Relaxed structures from a DFT study of the coincidence interface of Cu(111) with bcc Ta(110)

They can include metastable forms and reference structures, such as a clean host or a free molecule. Learned potentials proposed many of the starting structures, and made any amorphous part.

A slab (Cu56Ta40), relaxed in r2SCAN with the first 10 atoms held:
96
Lattice="7.5846 4.379 0 -2.5282 8.7579 0 0 0 28.4148" pbc="T T F"
Ta -0.632 2.189 22.416
Ta 2.655 3.065 22.416
Ta 5.941 3.941 22.416
Ta 0.379 4.817 22.416
Ta 3.666 5.693 22.416
Ta -1.896 6.568 22.416
Ta 1.391 7.444 22.416
Ta 4.677 8.32 22.416
Ta -0.885 9.196 22.416
Ta 2.402 10.072 22.416
Cu 1.198 2.155 7.024
Cu 4.992 4.345 7.031
Cu -0.062 8.706 7.045
Cu 1.21 10.907 7.03
Cu 4.996 13.094 7.021
Cu -0.091 4.33 7.108
Cu 2.446 4.342 7.056
Cu -1.34 6.504 7.075
Cu 1.174 6.514 7.12
Cu 3.701 6.52 7.092
Cu 6.241 6.531 7.063
Cu 2.451 8.701 7.103
Cu 4.97 8.694 7.106
Cu 3.728 10.892 7.057
Cu -0.046 10.186 9.042
Cu -0.058 1.436 9.052
Cu 1.192 3.618 9.102
Cu 3.734 3.629 9.057
Cu 6.266 3.618 9.057
Cu 2.445 5.794 9.149
Cu 4.977 5.808 9.104
Cu -1.32 7.969 9.063
Cu 4.989 10.145 9.121
Cu 2.467 10.174 9.11
Cu -0.091 5.776 9.185
Cu 1.183 7.972 9.156
Cu 3.713 7.968 9.166
Cu 6.234 7.974 9.174
Cu -1.297 9.436 11.033
Cu 2.495 2.894 11.085
Cu 4.985 2.926 11.098
Cu 6.265 5.122 11.086
Cu 5.001 11.599 11.086
Cu -0.033 2.905 11.179
Cu 1.222 5.081 11.239
Cu 3.742 5.084 11.184
Cu -0.091 7.224 11.242
Cu 2.466 7.263 11.244
Cu 1.178 9.45 11.164
Cu 3.726 9.433 11.197
Cu -1.338 5.029 11.313
Cu 4.996 7.244 11.291
Cu 5.005 13.104 12.982
Cu 1.308 2.064 13.081
Cu 3.643 11.012 13.115
Cu 3.746 2.177 13.213
Cu 2.559 4.245 13.245
Cu 5.123 4.467 13.247
Cu 1.228 6.628 13.349
Cu -0.168 8.655 13.295
Cu 2.379 8.828 13.266
Cu 0.1 4.44 13.393
Cu 3.697 6.45 13.365
Cu -1.508 6.461 13.397
Cu 6.461 6.647 13.358
Cu 4.844 8.647 13.422
Ta 0.015 0.011 15.515
Ta 1 2.672 15.551
Ta 4.278 3.499 15.559
Ta 2.019 5.279 15.597
Ta 5.269 6.122 15.606
Ta -0.237 6.999 15.617
Ta 3.043 7.875 15.608
Ta 6.309 8.746 15.629
Ta 0.765 9.632 15.571
Ta 4.08 10.484 15.572
Ta 2.657 3.073 17.848
Ta 5.947 3.932 17.834
Ta -0.892 9.207 17.841
Ta 0.374 4.814 17.885
Ta 3.673 5.692 17.878
Ta -1.896 6.576 17.874
Ta 6.954 6.56 17.862
Ta 1.382 7.446 17.88
Ta 4.683 8.321 17.892
Ta 2.399 10.068 17.851
Ta 0 0.002 20.183
Ta 1.015 2.626 20.19
Ta 4.3 3.501 20.188
Ta -1.264 4.378 20.211
Ta 2.025 5.253 20.202
Ta 5.312 6.127 20.201
Ta -0.256 7.009 20.203
Ta 3.032 7.884 20.205
Ta 0.756 9.636 20.19
Ta 4.042 10.513 20.193

A slab (Cu56Ta40), relaxed in r2SCAN with the first 10 atoms held:
96
Lattice="7.5846 4.379 0 -2.5282 8.7579 0 0 0 28.4148" pbc="T T F"
Ta -0.632 2.189 22.416
Ta 2.655 3.065 22.416
Ta 5.941 3.941 22.416
Ta 0.379 4.817 22.416
Ta 3.666 5.693 22.416
Ta -1.896 6.568 22.416
Ta 1.391 7.444 22.416
Ta 4.677 8.32 22.416
Ta -0.885 9.196 22.416
Ta 2.402 10.072 22.416
Cu 0.852 0.514 7.05
Cu 4.642 2.703 7.045
Cu -0.398 7.071 7.027
Cu 0.864 9.272 7.018
Cu 3.401 9.264 7.033
Cu 4.66 11.462 7.027
Cu -0.425 2.678 7.106
Cu 2.102 2.693 7.096
Cu 0.848 4.862 7.085
Cu 3.363 4.875 7.119
Cu 5.893 4.884 7.081
Cu 2.125 7.062 7.052
Cu 4.638 7.061 7.111
Cu 5.916 9.25 7.071
Cu 2.143 8.539 9.044
Cu -0.393 8.553 9.046
Cu 3.388 1.981 9.085
Cu -0.408 4.128 9.138
Cu 4.638 4.158 9.136
Cu 7.173 4.173 9.086
Cu 0.867 6.322 9.077
Cu -1.657 6.353 9.069
Cu 4.653 8.531 9.125
Cu 3.402 10.745 9.05
Cu 0.842 1.961 9.157
Cu 2.1 4.136 9.188
Cu 3.369 6.329 9.166
Cu 5.902 6.333 9.166
Cu 0.887 7.783 11.037
Cu 2.155 1.274 11.148
Cu -0.398 5.581 11.117
Cu -1.662 7.864 11.077
Cu 2.16 10.006 11.066
Cu 4.643 10.034 11.116
Cu 3.419 3.443 11.228
Cu 5.937 3.448 11.154
Cu 4.662 5.625 11.245
Cu 3.365 7.797 11.184
Cu 5.916 7.799 11.218
Cu 0.859 3.394 11.32
Cu 2.103 5.58 11.266
Cu 7.189 5.615 11.265
Cu -0.423 7.112 13.001
Cu 0.945 9.197 13.037
Cu 3.372 9.262 13.228
Cu 5.818 9.378 13.166
Cu 2.24 11.358 13.204
Cu 4.758 11.568 13.224
Cu 1.052 0.639 13.323
Cu 5.928 4.808 13.339
Cu 1.996 7.01 13.33
Cu 4.594 7.182 13.293
Cu -0.52 2.628 13.415
Cu 2.319 2.802 13.392
Cu 0.683 4.824 13.415
Cu 3.46 4.988 13.363
Ta -0.221 7.006 15.526
Ta 0.755 9.68 15.534
Ta 0.985 2.613 15.627
Ta 4.293 3.538 15.586
Ta -1.232 4.359 15.588
Ta 7.542 4.369 15.592
Ta 2.031 5.243 15.623
Ta 5.315 6.134 15.609
Ta 3.044 7.877 15.586
Ta 4.03 10.504 15.554
Ta -1.892 6.561 17.833
Ta 1.384 7.455 17.849
Ta 2.401 10.081 17.843
Ta -0.626 2.189 17.892
Ta 2.65 3.06 17.881
Ta 5.947 3.942 17.871
Ta 0.381 4.823 17.883
Ta 3.658 5.694 17.884
Ta 4.672 8.318 17.86
Ta -0.881 9.187 17.851
Ta 1.012 2.625 20.21
Ta 4.302 3.501 20.199
Ta 2.02 5.256 20.207
Ta 5.309 6.131 20.206
Ta -0.254 7.009 20.184
Ta 3.03 7.885 20.193
Ta -2.525 8.754 20.196
Ta 6.317 8.762 20.197
Ta 0.761 9.633 20.187
Ta 4.046 10.509 20.187

A slab (Cu56Ta40), relaxed in r2SCAN with the first 10 atoms held:
96
Lattice="7.5846 4.379 0 -2.5282 8.7579 0 0 0 28.4148" pbc="T T F"
Ta -0.632 2.189 22.416
Ta 2.655 3.065 22.416
Ta 5.941 3.941 22.416
Ta 0.379 4.817 22.416
Ta 3.666 5.693 22.416
Ta -1.896 6.568 22.416
Ta 1.391 7.444 22.416
Ta 4.677 8.32 22.416
Ta -0.885 9.196 22.416
Ta 2.402 10.072 22.416
Cu 0.623 0.491 7.043
Cu 4.414 2.68 7.035
Cu -0.637 7.045 7.044
Cu 0.63 9.245 7.024
Cu 4.426 11.436 7.039
Cu -0.658 2.663 7.092
Cu 1.874 2.675 7.076
Cu 0.611 4.844 7.091
Cu 3.13 4.856 7.104
Cu 5.666 4.865 7.063
Cu 1.884 7.039 7.068
Cu 4.4 7.041 7.108
Cu 3.161 9.238 7.052
Cu 5.676 9.228 7.086
Cu 0.611 1.947 9.128
Cu 3.161 1.961 9.066
Cu -0.645 4.109 9.147
Cu 4.411 4.142 9.108
Cu 6.943 4.153 9.076
Cu 0.625 6.295 9.101
Cu 5.67 6.317 9.146
Cu -0.627 8.526 9.053
Cu 1.898 8.507 9.069
Cu 4.411 8.504 9.139
Cu 3.164 10.717 9.062
Cu 5.689 10.704 9.093
Cu 1.868 4.119 9.172
Cu 3.131 6.307 9.166
Cu 1.923 1.26 11.107
Cu 5.7 3.43 11.133
Cu 0.632 7.738 11.077
Cu -1.897 7.839 11.086
Cu 1.91 9.97 11.079
Cu 4.401 9.999 11.141
Cu 3.195 3.427 11.182
Cu -0.64 5.552 11.159
Cu 4.438 5.604 11.219
Cu 6.955 5.609 11.224
Cu 3.128 7.771 11.206
Cu 5.685 7.775 11.224
Cu 0.633 3.386 11.302
Cu 1.877 5.564 11.278
Cu 0.641 9.158 13.043
Cu -0.72 7.057 13.075
Cu 0.785 0.63 13.234
Cu 5.561 9.312 13.217
Cu 1.992 11.342 13.175
Cu 4.48 11.538 13.193
Cu 2.103 2.768 13.323
Cu 5.74 4.814 13.319
Cu 3.272 4.937 13.324
Cu 4.387 7.123 13.289
Cu 3.099 9.239 13.262
Cu -0.685 2.644 13.414
Cu 0.515 4.831 13.431
Cu 1.781 7.012 13.372
Ta 0.808 9.706 15.526
Ta 0.94 2.588 15.614
Ta 4.306 3.568 15.571
Ta 7.505 4.339 15.571
Ta -1.222 4.396 15.608
Ta 1.992 5.221 15.623
Ta 5.318 6.164 15.608
Ta -0.174 7.036 15.554
Ta 3.019 7.85 15.598
Ta 4 10.471 15.555
Ta -0.885 9.191 17.829
Ta 5.687 10.944 17.83
Ta -0.631 2.185 17.89
Ta 2.646 3.061 17.863
Ta 5.942 3.942 17.868
Ta 0.378 4.821 17.893
Ta 3.655 5.692 17.879
Ta 1.382 7.455 17.868
Ta 4.671 8.321 17.864
Ta 2.395 10.082 17.853
Ta 1.01 2.622 20.204
Ta 4.3 3.502 20.196
Ta 2.019 5.253 20.208
Ta 5.31 6.131 20.205
Ta -0.256 7.012 20.189
Ta 3.028 7.883 20.198
Ta 6.318 8.763 20.202
Ta 0.758 9.637 20.186
Ta 4.042 10.509 20.188
Ta 5.056 13.132 20.191

A slab (Cu55Ta40), relaxed in r2SCAN with the first 10 atoms held:
95
Lattice="7.5846 4.379 0 -2.5282 8.7579 0 0 0 28.4148" pbc="T T F"
Ta -0.632 2.189 22.416
Ta 2.655 3.065 22.416
Ta 5.941 3.941 22.416
Ta 0.379 4.817 22.416
Ta 3.666 5.693 22.416
Ta -1.896 6.568 22.416
Ta 1.391 7.444 22.416
Ta 4.677 8.32 22.416
Ta -0.885 9.196 22.416
Ta 2.402 10.072 22.416
Cu 1.023 2.671 7.138
Cu 3.546 2.654 7.13
Cu 2.277 4.864 7.105
Cu 4.819 4.857 7.104
Cu 3.538 7.052 7.118
Cu 6.086 7.059 7.137
Cu -0.254 4.869 7.157
Cu 7.341 4.858 7.169
Cu -1.527 7.046 7.191
Cu 0.996 7.048 7.161
Cu -0.256 9.225 7.173
Cu 2.268 9.224 7.179
Cu 4.802 9.235 7.178
Cu 3.542 11.416 7.171
Cu 3.55 4.128 9.117
Cu 4.813 6.332 9.128
Cu 2.288 1.922 9.179
Cu -0.231 1.957 9.192
Cu 6.064 4.124 9.186
Cu 1.02 4.15 9.163
Cu -0.265 6.326 9.236
Cu 2.272 6.332 9.155
Cu -1.515 8.507 9.239
Cu 1.002 8.487 9.241
Cu 3.545 8.502 9.211
Cu 6.082 8.517 9.21
Cu 2.273 10.672 9.211
Cu 4.806 10.691 9.238
Cu 2.278 3.374 11.15
Cu 3.556 5.589 11.135
Cu 4.753 3.375 11.218
Cu 1.037 5.629 11.242
Cu 6.055 5.628 11.178
Cu 4.846 7.775 11.249
Cu 1.025 1.234 11.281
Cu -0.188 3.438 11.267
Cu -1.501 5.57 11.344
Cu 2.31 7.791 11.287
Cu 0.986 9.923 11.298
Cu 3.553 9.968 11.297
Cu 4.792 12.161 11.274
Cu -0.269 7.749 11.368
Cu 2.343 4.75 13.126
Cu 4.779 4.85 13.236
Cu 7.219 4.982 13.198
Cu 3.237 2.548 13.338
Cu 3.636 6.934 13.272
Cu 6.263 7.162 13.322
Cu 3.404 11.523 13.31
Cu -0.07 4.967 13.409
Cu 1.175 7.127 13.437
Cu -0.489 9.11 13.445
Cu 4.757 9.123 13.389
Cu 2.269 9.342 13.398
Cu -1.726 6.951 13.454
Ta 1.004 2.633 15.342
Ta 4.289 3.502 15.561
Ta 2.009 5.295 15.571
Ta 5.317 6.136 15.563
Ta -0.251 7.002 15.644
Ta 3.036 7.908 15.616
Ta -2.496 8.726 15.599
Ta 6.285 8.762 15.623
Ta 0.781 9.638 15.637
Ta 4.044 10.502 15.629
Ta -0.604 2.186 17.802
Ta 2.625 3.075 17.802
Ta 3.671 5.697 17.85
Ta 5.932 3.944 17.856
Ta 0.38 4.81 17.863
Ta -1.889 6.574 17.902
Ta 1.388 7.443 17.898
Ta 4.685 8.318 17.887
Ta -0.881 9.206 17.876
Ta 2.392 10.08 17.894
Ta -0.003 0.009 20.191
Ta 1.011 2.63 20.172
Ta 4.294 3.508 20.188
Ta -1.259 4.373 20.197
Ta 2.028 5.249 20.188
Ta 5.312 6.129 20.186
Ta -0.251 7.006 20.223
Ta 3.037 7.879 20.207
Ta 0.753 9.641 20.2
Ta 4.044 10.514 20.209

A slab (Cu52Ta40), relaxed in r2SCAN with the first 10 atoms held:
92
Lattice="7.5846 4.379 0 -2.5282 8.7579 0 0 0 28.4148" pbc="T T F"
Ta -0.632 2.189 22.416
Ta 2.655 3.065 22.416
Ta 5.941 3.941 22.416
Ta 0.379 4.817 22.416
Ta 3.666 5.693 22.416
Ta -1.896 6.568 22.416
Ta 1.391 7.444 22.416
Ta 4.677 8.32 22.416
Ta -0.885 9.196 22.416
Ta 2.402 10.072 22.416
Cu 3.059 7.171 7.335
Cu 4.325 9.372 7.331
Cu 0.512 2.789 7.433
Cu 3.043 2.786 7.428
Cu -0.733 4.995 7.37
Cu 1.788 4.976 7.388
Cu 4.311 4.965 7.403
Cu 6.825 4.984 7.441
Cu -2.006 7.192 7.353
Cu 0.523 7.195 7.356
Cu 5.584 7.168 7.385
Cu -0.752 9.374 7.4
Cu 1.781 9.378 7.38
Cu 3.036 11.557 7.414
Cu 3.075 8.643 9.347
Cu 0.507 4.269 9.435
Cu 4.314 6.41 9.394
Cu -0.738 6.472 9.396
Cu 1.78 6.473 9.365
Cu -1.992 8.643 9.443
Cu 5.586 8.63 9.388
Cu 0.519 8.665 9.433
Cu 4.346 10.834 9.376
Cu 1.784 2.063 9.478
Cu 3.047 4.231 9.457
Cu 5.568 4.238 9.51
Cu 6.821 6.438 9.492
Cu 1.79 10.826 9.494
Cu 2.963 5.738 11.401
Cu 0.523 5.775 11.446
Cu 4.311 7.816 11.384
Cu 1.845 7.999 11.406
Cu 5.626 10.034 11.439
Cu 3.18 10.078 11.414
Cu 0.524 1.326 11.525
Cu -0.775 3.527 11.546
Cu 1.723 3.554 11.494
Cu -0.686 7.891 11.536
Cu 4.392 12.248 11.48
Cu 5.547 5.68 11.624
Cu 0.545 10.11 11.611
Cu 4.307 3.515 11.683
Cu 0.477 4.526 13.532
Cu -1.983 6.895 13.524
Cu 1.385 7.001 13.508
Cu 4.629 8.848 13.487
Cu -0.6 2.132 13.577
Cu 2.687 2.926 13.596
Cu 5.917 4.055 13.592
Cu 3.761 5.451 13.576
Cu -0.889 9.256 13.575
Cu 2.281 10.228 13.575
Ta 3.035 7.883 15.51
Ta -0.001 0.017 15.619
Ta 1.012 2.618 15.621
Ta 4.296 3.5 15.625
Ta 2.029 5.239 15.588
Ta 5.302 6.153 15.596
Ta -0.258 6.99 15.576
Ta 6.311 8.769 15.559
Ta 0.758 9.603 15.616
Ta 4.035 10.532 15.584
Ta 1.398 7.44 17.833
Ta 4.668 8.325 17.83
Ta 2.654 3.067 17.882
Ta 5.939 3.941 17.881
Ta 0.371 4.817 17.851
Ta 3.668 5.697 17.86
Ta -1.896 6.567 17.856
Ta 6.943 6.573 17.869
Ta -0.883 9.192 17.875
Ta 2.4 10.069 17.864
Ta 1.009 2.631 20.203
Ta 4.297 3.504 20.208
Ta 2.021 5.26 20.194
Ta 5.306 6.135 20.198
Ta -0.252 7.004 20.193
Ta 3.034 7.882 20.187
Ta 6.317 8.76 20.191
Ta 0.759 9.63 20.2
Ta 4.045 10.505 20.196
Ta 5.056 13.135 20.204

A slab (Cu52Ta40), relaxed in r2SCAN with the first 10 atoms held:
92
Lattice="7.5846 4.379 0 -2.5282 8.7579 0 0 0 28.4148" pbc="T T F"
Ta -0.632 2.189 22.416
Ta 2.655 3.065 22.416
Ta 5.941 3.941 22.416
Ta 0.379 4.817 22.416
Ta 3.666 5.693 22.416
Ta -1.896 6.568 22.416
Ta 1.391 7.444 22.416
Ta 4.677 8.32 22.416
Ta -0.885 9.196 22.416
Ta 2.402 10.072 22.416
Cu 3.055 7.111 7.332
Cu 4.32 9.312 7.329
Cu 0.507 2.728 7.429
Cu 3.038 2.725 7.425
Cu -0.739 4.936 7.368
Cu 1.783 4.915 7.382
Cu 4.307 4.906 7.402
Cu 6.821 4.924 7.439
Cu -2.011 7.131 7.352
Cu 0.518 7.135 7.353
Cu 5.579 7.109 7.385
Cu -0.757 9.313 7.398
Cu 1.777 9.318 7.378
Cu 3.031 11.497 7.412
Cu 3.073 8.584 9.345
Cu 0.504 4.212 9.43
Cu -0.743 6.416 9.395
Cu 1.777 6.414 9.359
Cu 4.31 6.354 9.396
Cu -1.997 8.585 9.444
Cu 0.515 8.608 9.431
Cu 5.582 8.574 9.392
Cu 4.341 10.777 9.376
Cu 1.781 2.004 9.477
Cu 3.044 4.172 9.453
Cu 5.565 4.182 9.509
Cu 6.819 6.382 9.49
Cu 1.787 10.768 9.494
Cu 0.52 5.725 11.439
Cu 2.959 5.676 11.399
Cu 4.307 7.758 11.395
Cu 1.84 7.941 11.394
Cu 3.174 10.016 11.413
Cu 5.623 9.984 11.443
Cu 0.518 1.27 11.525
Cu -0.777 3.478 11.542
Cu 1.717 3.496 11.489
Cu -0.688 7.843 11.538
Cu 4.385 12.19 11.483
Cu 5.549 5.631 11.619
Cu 0.547 10.06 11.616
Cu 4.308 3.466 11.683
Cu 0.482 4.49 13.527
Cu -1.976 6.86 13.527
Cu 1.385 6.963 13.503
Cu 4.626 8.815 13.491
Cu -0.596 2.102 13.576
Cu 2.691 2.911 13.596
Cu 5.923 4.039 13.593
Cu 3.774 5.462 13.577
Cu -0.883 9.225 13.576
Cu 2.295 10.246 13.576
Ta 3.034 7.873 15.509
Ta 0.004 0.007 15.619
Ta 1.015 2.607 15.621
Ta 4.3 3.494 15.625
Ta 2.031 5.229 15.585
Ta 5.308 6.147 15.599
Ta -0.252 6.983 15.577
Ta 6.317 8.762 15.558
Ta 0.764 9.598 15.613
Ta 4.04 10.522 15.587
Ta 1.401 7.434 17.833
Ta 4.67 8.319 17.829
Ta 2.658 3.061 17.882
Ta 5.942 3.935 17.882
Ta 0.373 4.812 17.851
Ta 3.671 5.691 17.86
Ta -1.893 6.562 17.857
Ta 6.946 6.568 17.869
Ta -0.879 9.187 17.875
Ta 2.402 10.063 17.864
Ta 1.011 2.628 20.203
Ta 4.299 3.501 20.208
Ta 2.022 5.257 20.194
Ta 5.308 6.133 20.198
Ta -0.251 7.001 20.193
Ta 3.035 7.879 20.187
Ta -2.527 8.753 20.204
Ta 6.319 8.757 20.192
Ta 0.761 9.627 20.2
Ta 4.047 10.502 20.195

A slab (Cu53Ta40), relaxed in r2SCAN with the first 10 atoms held:
93
Lattice="7.5846 4.379 0 -2.5282 8.7579 0 0 0 28.4148" pbc="T T F"
Ta -0.632 2.189 22.416
Ta 2.655 3.065 22.416
Ta 5.941 3.941 22.416
Ta 0.379 4.817 22.416
Ta 3.666 5.693 22.416
Ta -1.896 6.568 22.416
Ta 1.391 7.444 22.416
Ta 4.677 8.32 22.416
Ta -0.885 9.196 22.416
Ta 2.402 10.072 22.416
Cu 1.472 1.955 7.252
Cu 0.193 4.138 7.326
Cu 2.737 4.154 7.296
Cu 5.27 4.159 7.316
Cu -1.072 6.303 7.339
Cu 3.983 6.346 7.344
Cu 6.509 6.349 7.291
Cu -2.329 8.514 7.294
Cu 0.203 8.499 7.297
Cu 1.483 10.716 7.295
Cu 1.455 6.324 7.37
Cu 2.714 8.523 7.387
Cu 5.237 8.527 7.363
Cu 3.986 10.711 7.385
Cu 0.198 1.257 9.275
Cu 1.489 3.418 9.314
Cu 4.016 3.425 9.324
Cu -1.069 7.75 9.315
Cu 0.219 9.966 9.271
Cu 0.198 5.559 9.416
Cu 2.752 5.606 9.384
Cu 5.265 5.626 9.368
Cu 1.441 7.77 9.425
Cu 3.99 7.81 9.415
Cu 6.508 7.797 9.382
Cu 2.697 9.981 9.432
Cu 5.243 9.984 9.432
Cu 3.994 12.202 9.388
Cu -1.075 9.242 11.208
Cu 2.775 2.614 11.3
Cu 0.252 2.762 11.378
Cu 4.063 4.811 11.433
Cu 6.588 4.962 11.428
Cu -1.12 4.824 11.52
Cu 1.573 4.879 11.462
Cu 0.15 6.955 11.471
Cu 5.241 7.043 11.483
Cu 2.77 7.068 11.46
Cu 3.947 9.309 11.503
Cu 2.727 11.445 11.458
Cu 5.223 11.514 11.457
Cu 1.383 9.163 11.557
Cu 1.479 1.77 13.254
Cu -0.713 8.25 13.363
Cu 2.846 3.71 13.451
Cu 5.675 4.072 13.504
Cu 3.756 5.987 13.527
Cu 6.663 6.632 13.51
Cu 1.531 7.277 13.541
Cu 2.532 10.084 13.534
Cu 5.78 10.484 13.542
Cu 0.366 4.621 13.552
Cu 4.656 8.288 13.57
Ta 0.038 0.029 15.451
Ta 0.696 9.612 15.465
Ta 1.007 2.683 15.597
Ta 4.301 3.479 15.63
Ta 2.063 5.281 15.591
Ta -0.241 6.942 15.601
Ta 3.028 7.914 15.621
Ta 6.296 8.721 15.637
Ta 4.067 10.529 15.592
Ta 5.285 6.113 15.657
Ta 5.97 3.941 17.835
Ta -0.889 9.196 17.796
Ta 2.379 10.067 17.828
Ta -0.629 2.188 17.877
Ta 2.655 3.06 17.868
Ta 0.386 4.82 17.887
Ta 3.662 5.689 17.892
Ta -1.895 6.572 17.86
Ta 1.385 7.447 17.868
Ta 4.669 8.323 17.892
Ta 1.015 2.625 20.194
Ta 4.299 3.494 20.195
Ta 2.025 5.255 20.213
Ta 5.311 6.124 20.204
Ta -0.257 7.009 20.191
Ta 3.03 7.89 20.2
Ta -2.521 8.759 20.18
Ta 6.318 8.759 20.216
Ta 0.751 9.632 20.182
Ta 4.045 10.517 20.191

A slab (Cu54Ta40), relaxed in r2SCAN with the first 10 atoms held:
94
Lattice="7.5846 4.379 0 -2.5282 8.7579 0 0 0 28.4148" pbc="T T F"
Ta -0.632 2.189 22.416
Ta 2.655 3.065 22.416
Ta 5.941 3.941 22.416
Ta 0.379 4.817 22.416
Ta 3.666 5.693 22.416
Ta -1.896 6.568 22.416
Ta 1.391 7.444 22.416
Ta 4.677 8.32 22.416
Ta -0.885 9.196 22.416
Ta 2.402 10.072 22.416
Cu 0.934 0.773 7.235
Cu 2.174 2.962 7.24
Cu 4.712 2.951 7.182
Cu 3.436 5.13 7.244
Cu 5.98 5.139 7.218
Cu 4.709 7.311 7.249
Cu 0.924 9.519 7.215
Cu 3.453 9.5 7.201
Cu 4.731 11.706 7.203
Cu -0.348 2.955 7.271
Cu 0.91 5.144 7.299
Cu -0.336 7.33 7.274
Cu 2.176 7.31 7.258
Cu 5.981 9.512 7.265
Cu 3.447 2.246 9.234
Cu 4.72 4.408 9.248
Cu 7.257 4.414 9.239
Cu 2.184 8.773 9.246
Cu 3.451 10.972 9.193
Cu 0.921 2.236 9.303
Cu -0.343 4.419 9.343
Cu 2.175 4.412 9.329
Cu -1.611 6.595 9.295
Cu 3.441 6.563 9.299
Cu 5.989 6.589 9.299
Cu -0.326 8.816 9.284
Cu 4.705 8.759 9.276
Cu 0.913 6.608 9.361
Cu 6.022 3.655 11.246
Cu 2.166 10.233 11.214
Cu 2.233 1.543 11.345
Cu 3.494 3.711 11.344
Cu 3.397 7.998 11.312
Cu -1.559 8.086 11.298
Cu 4.643 10.227 11.285
Cu -0.295 1.445 11.37
Cu 0.92 3.65 11.427
Cu 2.139 5.84 11.438
Cu -0.371 5.91 11.439
Cu 4.741 5.864 11.352
Cu 5.989 8.047 11.365
Cu 0.901 8.114 11.402
Cu 3.064 9.307 13.338
Cu 5.736 9.57 13.334
Cu 2.33 11.538 13.257
Cu 4.907 11.765 13.313
Cu 5.972 4.959 13.368
Cu 4.632 7.393 13.396
Cu -1.228 9.453 13.443
Cu -0.46 2.72 13.484
Cu 2.384 2.999 13.465
Cu 0.612 4.932 13.511
Cu 3.488 5.231 13.484
Cu 1.707 7.181 13.496
Ta -0.336 7.01 15.385
Ta 0.835 9.636 15.376
Ta 4.041 10.51 15.538
Ta 4.266 3.541 15.618
Ta -1.221 4.344 15.643
Ta 7.542 4.412 15.607
Ta 3.071 7.851 15.619
Ta 1.046 2.603 15.658
Ta 1.992 5.265 15.67
Ta 5.311 6.136 15.652
Ta -1.888 6.574 17.805
Ta 1.358 7.45 17.816
Ta -0.854 9.189 17.811
Ta 2.391 10.068 17.803
Ta -0.615 2.189 17.912
Ta 2.659 3.057 17.892
Ta 5.943 3.934 17.874
Ta 0.382 4.824 17.902
Ta 3.652 5.694 17.914
Ta 4.675 8.329 17.883
Ta 1.02 2.618 20.218
Ta 4.3 3.495 20.197
Ta -1.265 4.388 20.201
Ta 2.015 5.263 20.219
Ta 5.31 6.13 20.218
Ta -0.26 7.017 20.173
Ta 3.029 7.889 20.192
Ta -2.524 8.752 20.188
Ta 0.766 9.626 20.172
Ta 4.045 10.51 20.179

A slab (Cu55Ta40), relaxed in r2SCAN with the first 10 atoms held:
95
Lattice="7.5846 4.379 0 -2.5282 8.7579 0 0 0 28.4148" pbc="T T F"
Ta -0.632 2.189 22.416
Ta 2.655 3.065 22.416
Ta 5.941 3.941 22.416
Ta 0.379 4.817 22.416
Ta 3.666 5.693 22.416
Ta -1.896 6.568 22.416
Ta 1.391 7.444 22.416
Ta 4.677 8.32 22.416
Ta -0.885 9.196 22.416
Ta 2.402 10.072 22.416
Cu 0.526 1.34 7.105
Cu -0.755 3.535 7.119
Cu 1.794 3.541 7.137
Cu 4.315 3.533 7.138
Cu 5.569 5.726 7.106
Cu 4.31 12.274 7.131
Cu 0.509 5.717 7.179
Cu 3.038 5.731 7.158
Cu -0.751 7.899 7.171
Cu 1.765 7.908 7.192
Cu 4.288 7.91 7.162
Cu 0.52 10.099 7.169
Cu 3.036 10.087 7.173
Cu 5.56 10.085 7.18
Cu 0.521 2.815 9.128
Cu 6.842 4.991 9.118
Cu 3.062 2.82 9.192
Cu -0.747 4.985 9.212
Cu 1.789 4.999 9.211
Cu 4.312 5.012 9.164
Cu -2.02 7.156 9.211
Cu 0.514 7.174 9.239
Cu 3.027 7.188 9.237
Cu 5.564 7.194 9.156
Cu 4.294 9.349 9.241
Cu -0.756 9.365 9.186
Cu 1.777 9.369 9.239
Cu 3.052 11.543 9.179
Cu 6.848 6.452 11.137
Cu 1.763 2.112 11.177
Cu 5.57 4.237 11.15
Cu 4.33 6.492 11.244
Cu -2.068 8.618 11.218
Cu 0.553 4.259 11.251
Cu 3.104 4.301 11.267
Cu 1.791 6.432 11.345
Cu -0.74 6.452 11.297
Cu 0.499 8.645 11.274
Cu 5.601 8.654 11.288
Cu 4.278 10.786 11.297
Cu 1.79 10.854 11.279
Cu 3.023 8.611 11.369
Cu 5.636 5.613 13.128
Cu 0.489 1.338 13.236
Cu 0.4 10.227 13.196
Cu -0.659 3.419 13.274
Cu 1.971 3.648 13.323
Cu -0.89 8.009 13.309
Cu 4.002 12.17 13.337
Cu 0.462 5.609 13.391
Cu 3.222 5.832 13.41
Cu 4.466 7.992 13.437
Cu 2.803 9.975 13.444
Cu 5.559 10.207 13.397
Cu 1.564 7.816 13.454
Ta 4.293 3.504 15.342
Ta 1.02 2.628 15.564
Ta -1.26 4.4 15.617
Ta 7.576 4.374 15.561
Ta 1.989 5.254 15.624
Ta 5.297 6.166 15.572
Ta -0.252 6.994 15.629
Ta 3.037 7.873 15.645
Ta 0.791 9.598 15.599
Ta 4.07 10.509 15.637
Ta 2.684 3.059 17.802
Ta 5.913 3.947 17.802
Ta -0.626 2.19 17.85
Ta 0.389 4.812 17.888
Ta 3.668 5.683 17.864
Ta 1.399 7.446 17.902
Ta 4.676 8.316 17.899
Ta -0.893 9.196 17.856
Ta 2.407 10.079 17.875
Ta 5.68 10.952 17.894
Ta 1.015 2.624 20.186
Ta 4.298 3.505 20.172
Ta -1.261 4.375 20.207
Ta 7.581 4.382 20.188
Ta 2.028 5.248 20.197
Ta 5.315 6.123 20.188
Ta -0.253 7.009 20.209
Ta 3.036 7.881 20.223
Ta 0.756 9.641 20.191
Ta 4.04 10.516 20.2
